Relaxed structures from a DFT study of the aqueous equilibrium [TaO(OH)3(H2O)2] + NO3⁻ + H⁺ ⇌ [Ta(NO3)(OH)4(H2O)] + H2O; ligand, in any protonation state: nitrate

They can include metastable forms and fragments. Learned potentials proposed many of the starting structures.

A dissolved species (6 H, 1 N, 8 O and 1 Ta atoms, singlet), relaxed in B3LYP-D4 in a continuum of water:
16
pbc="F F F"
Ta 0.164 0.961 0.112
O 0.139 -1.045 1.188
N -0.376 -2.188 0.919
O -0.696 -2.458 -0.252
O -0.525 -2.99 1.838
O 2.054 0.658 0.244
O -1.676 0.537 -0.197
O -0.039 1.782 1.832
O 0.295 2.496 -1.016
O 0.353 -0.398 -1.686
H 2.595 -0.14 0.161
H -2.164 -0.241 -0.501
H -0.461 2.911 -1.46
H 1.261 -0.568 -1.988
H -0.894 1.959 2.254
H -0.03 -1.277 -1.447

A dissolved species (4 H, 1 N, 7 O and 1 Ta atoms, singlet), relaxed in B3LYP-D4 in a continuum of water:
13
pbc="F F F"
Ta 0.632 0.076 0.169
O -1.506 1.031 -0.117
N -1.929 0.112 -0.885
O -3.043 0.098 -1.356
O -1.07 -0.803 -1.118
O 2.203 -1.018 0.1
O 0.998 0.887 -1.524
O 1.103 1.55 1.269
O -0.277 -1.016 1.444
H 2.376 -1.686 0.784
H 0.653 0.802 -2.424
H 0.874 1.609 2.211
H -1.015 -1.641 1.449

A dissolved species (6 H, 1 N, 8 O and 1 Ta atoms, singlet), relaxed in B3LYP-D4 in a continuum of water:
16
pbc="F F F"
Ta -0.008 -0.881 0.384
O 1.188 1.029 0.004
N 0.881 2.273 -0.035
O -0.311 2.609 -0.157
O 1.787 3.099 0.041
O -0.784 0.166 1.786
O 0.676 -1.273 -1.365
O 1.493 -1.51 1.395
O -1.202 -2.365 0.532
O -1.543 0.282 -0.796
H -1.124 1.07 1.852
H 0.796 -0.736 -2.161
H 2.24 -2.001 1.019
H -1.186 -3.128 -0.068
H -1.35 1.244 -0.676
H -1.552 0.121 -1.754

A dissolved species (6 H, 1 N, 8 O and 1 Ta atoms, singlet), relaxed in B3LYP-D4 in a continuum of water:
16
pbc="F F F"
Ta -0.246 -0.419 0.213
O 1.613 0.215 1.478
N 1.939 1.241 0.799
O 1.179 1.462 -0.19
O 2.889 1.939 1.077
O 1.066 -1.145 -1.009
O -0.115 -1.708 1.638
O -1.807 -1.371 -0.431
O -1.143 1 1.178
O -0.943 0.76 -1.63
H 1.669 -0.68 -1.606
H -0.686 -2.486 1.721
H -2.306 -1.989 0.123
H -1.077 1.954 1.023
H -0.297 0.864 -2.349
H -1.733 0.364 -2.036

A dissolved species (4 H, 1 N, 7 O and 1 Ta atoms, singlet), relaxed in B3LYP-D4 in a continuum of water:
13
pbc="F F F"
Ta 0.794 -0.375 -0.43
O -2.274 1.417 -2.037
N -1.324 0.87 -1.549
O -0.244 1.473 -1.231
O -1.288 -0.384 -1.287
O 1.645 -0.728 -1.925
O 0.653 -2.149 0.306
O -0.658 0.29 1.318
O 2.137 0.615 0.527
H 0.226 -2.278 1.169
H -0.262 0.595 2.151
H -1.388 -0.302 1.565
H 1.984 0.957 1.423

A dissolved species with 12 outer waters (30 H, 1 N, 20 O and 1 Ta atoms, singlet), relaxed in B3LYP-D4 in a continuum of water:
52
pbc="F F F"
Ta 0.51 -0.647 1.097
O 1.849 -0.271 2.979
N 2.369 0.832 2.611
O 1.974 1.233 1.481
O 3.171 1.437 3.292
O 2.2 -1.219 0.303
O 0.187 -2.127 2.284
O -0.736 -1.549 -0.111
O -0.674 0.647 1.895
O 0.412 0.754 -0.676
H 2.914 -0.623 -0.047
H -0.554 -2.752 2.117
H -1.237 -2.32 0.248
H -0.606 1.645 1.956
H 1.013 0.525 -1.456
H -0.499 0.792 -1.057
O -0.664 3.302 1.994
H -1.616 3.441 1.78
H -0.173 3.521 1.168
O -2.172 0.263 -1.475
H -1.793 -0.585 -1.133
H -2.44 0.095 -2.391
O 4.024 0.381 -0.888
H 4.026 1.249 -0.457
H 3.411 0.476 -1.653
O -4.179 -1.861 1.934
H -5.008 -2.08 1.482
H -3.926 -0.966 1.595
O 1.898 -2.541 -2.144
H 1.953 -2.209 -1.219
H 1.009 -2.92 -2.215
O 1.971 0.162 -2.699
H 1.914 -0.822 -2.732
H 1.673 0.509 -3.575
O 1.156 1.223 -5.097
H 0.475 1.901 -4.956
H 0.732 0.575 -5.682
O -3.3 0.608 1.066
H -2.384 0.559 1.434
H -3.145 0.535 0.1
O 0.835 3.535 -0.334
H 0.387 3.957 -1.082
H 0.743 2.571 -0.496
O -3.4 3.362 1.476
H -3.47 2.395 1.29
H -3.65 3.796 0.646
O 3.547 -3.372 1.444
H 3.052 -2.622 1.044
H 3.453 -4.091 0.802
O -2.048 -3.427 1.356
H -2.292 -4.337 1.133
H -2.889 -2.942 1.569

A dissolved species with 12 outer waters (30 H, 1 N, 20 O and 1 Ta atoms, singlet), relaxed in B3LYP-D4 in a continuum of water:
52
pbc="F F F"
Ta 0.529 -0.558 1.072
O 2.551 -0.201 2.293
N 3.009 0.711 1.542
O 2.264 0.99 0.557
O 4.068 1.27 1.746
O 1.645 -1.61 -0.1
O 0.413 -1.775 2.535
O -1.267 -1.229 0.609
O -0.008 1.075 1.992
O 0.036 0.582 -0.809
H 2.32 -1.274 -0.752
H 0.189 -2.752 2.503
H -1.793 -0.763 -0.058
H 0.059 1.959 1.565
H 0.807 0.976 -1.322
H -0.469 0.082 -1.509
O 3.414 -0.601 -1.846
H 2.96 0.239 -2.096
H 3.493 -1.104 -2.67
O -2.658 1.203 2.67
H -1.711 1.109 2.397
H -3.143 0.617 2.069
O -2.739 3.744 1.479
H -3.512 3.81 0.899
H -2.827 2.868 1.925
O 1.653 4.18 -1.419
H 2.419 4.452 -0.891
H 0.946 3.977 -0.762
O 0.301 0.892 -4.508
H -0.244 0.263 -3.981
H -0.329 1.54 -4.857
O 1.887 1.618 -2.393
H 1.362 1.524 -3.224
H 1.882 2.573 -2.137
O 0.125 -3.107 -1.962
H -0.534 -3.544 -1.381
H 0.712 -2.646 -1.322
O -0.164 -4.362 2.38
H -0.761 -4.345 1.592
H -0.719 -4.662 3.116
O -1.614 -3.875 0.115
H -2.548 -4.119 0.03
H -1.602 -2.905 0.321
O -1.618 -0.982 4.426
H -2.078 -0.25 3.974
H -0.908 -1.232 3.8
O -0.323 3.22 0.26
H -1.207 3.497 0.604
H -0.49 2.417 -0.27
O -1.064 -0.826 -2.789
H -2.025 -0.94 -2.847
H -0.689 -1.723 -2.564

A dissolved species with 12 outer waters (30 H, 1 N, 20 O and 1 Ta atoms, singlet), relaxed in B3LYP-D4 in a continuum of water:
52
pbc="F F F"
Ta 0.513 -1.235 0.523
O 1.987 0.584 0.286
N 1.978 1.722 0.849
O 1.567 1.852 2.008
O 2.401 2.701 0.206
O 0.503 -0.638 2.372
O 0.556 -1.089 -1.456
O 2.068 -2.3 0.518
O -0.835 -2.546 0.724
O -0.844 0.417 0.219
H 0.842 0.261 2.567
H 0.101 -0.366 -1.939
H 2.64 -2.629 -0.239
H -0.871 -3.407 0.196
H -1.282 0.967 0.949
H -0.849 0.913 -0.64
O -0.988 4.068 2.8
H -1.629 4.784 2.925
H -0.333 4.418 2.146
O -0.797 -4.736 -0.715
H -0.251 -4.419 -1.477
H -1.661 -4.962 -1.092
O 2.958 -0.487 -2.742
H 2.827 -0.752 -3.665
H 2.121 -0.744 -2.286
O -3.367 -1.803 1.797
H -2.538 -2.055 1.338
H -3.696 -1.005 1.324
O -1.926 -0.447 3.777
H -1.034 -0.614 3.401
H -2.517 -0.966 3.181
O 2.055 2.199 -2.598
H 2.263 2.442 -1.674
H 2.466 1.312 -2.708
O 3.424 -3.131 -1.599
H 3.583 -2.263 -2.022
H 2.62 -3.458 -2.062
O 0.838 -3.575 -2.579
H 0.623 -3.615 -3.523
H 0.664 -2.643 -2.298
O 0.901 5.011 1.021
H 0.509 5.351 0.202
H 1.47 4.267 0.735
O -4.279 0.625 0.721
H -4.132 0.728 -0.231
H -3.573 1.162 1.144
O -2.104 1.71 2.065
H -1.712 2.574 2.354
H -2.053 1.081 2.826
O -0.491 1.339 -2.252
H -1.11 1.644 -2.932
H 0.393 1.752 -2.447

A dissolved species with 12 outer waters (30 H, 1 N, 20 O and 1 Ta atoms, singlet), relaxed in B3LYP-D4 in a continuum of water:
52
pbc="F F F"
Ta -0.04 -0.099 1.464
O 1.393 1.597 1.65
N 1.314 2.88 1.593
O 0.3 3.413 1.117
O 2.263 3.532 2.013
O -1.188 0.788 2.684
O 0.923 -0.557 -0.212
O 1.117 -1.011 2.62
O -1.35 -1.508 1.106
O -1.042 1.347 0.021
H -2.147 1.072 2.681
H 0.61 -0.229 -1.092
H 1.715 -1.811 2.405
H -0.986 -2.321 0.701
H -0.732 2.249 0.274
H -0.77 1.2 -0.938
O -3.817 1.159 2.645
H -3.926 0.179 2.665
H -3.974 1.394 1.703
O 4.782 -1.788 1.088
H 4.407 -1.117 0.468
H 5.405 -2.305 0.554
O 1.399 2.486 -3.531
H 1.961 2.163 -4.251
H 2.003 2.577 -2.75
O 3.539 0.021 -0.609
H 3.735 -0.342 -1.487
H 2.596 -0.238 -0.433
O 0.643 -3.307 -0.11
H 0.678 -3.819 -0.931
H 0.841 -2.375 -0.363
O -2.256 -0.758 -3.41
H -2.015 -1.622 -3.775
H -2.669 -0.953 -2.529
O 2.873 2.658 -1.24
H 3.665 3.215 -1.244
H 3.189 1.76 -0.983
O -0.199 0.646 -2.341
H -0.885 0.176 -2.878
H 0.315 1.274 -2.907
O 2.53 -3.069 1.96
H 1.991 -3.328 1.18
H 3.37 -2.69 1.597
O -3.717 -1.617 2.581
H -4.385 -2.024 2.009
H -2.884 -1.652 2.057
O -3.375 -1.124 -0.936
H -2.673 -1.272 -0.27
H -3.699 -0.222 -0.725
O -3.827 1.521 -0.112
H -4.157 2.25 -0.658
H -2.846 1.599 -0.12
